Relaxed structures from a DFT study of the gas-phase reaction HfCl4 + C6H5OH → Hf(OC6H5)Cl3 + HCl; second reactant: a molecular model of a phenolic hydroxyl, surface modeled: an oxidised carbon mask, or a resist

They can include metastable forms and fragments. Learned potentials proposed many of the starting structures.

A free molecule (6 C, 3 Cl, 5 H, 1 Hf and 1 O atoms, singlet), relaxed in ωB97X-D3(BJ):
16
pbc="F F F"
Hf -0.423 -2.487 2.157
Cl -2.416 -3.601 1.678
Cl -0.518 -1.547 4.292
Cl 1.376 -3.965 1.996
O -0.184 -1.099 0.9
C -0.009 -0.065 0.026
C -0.257 1.242 0.451
H -0.586 1.419 1.478
C -0.077 2.294 -0.446
H -0.269 3.32 -0.118
C 0.346 2.045 -1.754
H 0.486 2.874 -2.453
C 0.591 0.733 -2.164
H 0.922 0.53 -3.186
C 0.415 -0.33 -1.277
H 0.603 -1.362 -1.581

The reactants' complex (6 C, 4 Cl, 6 H, 1 Hf and 1 O atoms, singlet), relaxed in ωB97X-D3(BJ):
18
pbc="F F F"
Hf -0.051 -2.396 2.068
Cl 1.715 -3.195 0.756
Cl 0.437 -1.143 4.024
Cl -0.65 -4.372 3.146
Cl -2.026 -1.984 0.889
O 0.555 -0.278 1.257
H 0.667 0.326 2.005
C 0.272 0.415 0.074
C 0.373 -0.274 -1.13
H 0.682 -1.32 -1.139
C 0.078 0.407 -2.312
H 0.151 -0.124 -3.265
C -0.301 1.75 -2.284
H -0.529 2.275 -3.215
C -0.39 2.421 -1.063
H -0.688 3.472 -1.032
C -0.107 1.752 0.129
H -0.188 2.267 1.091
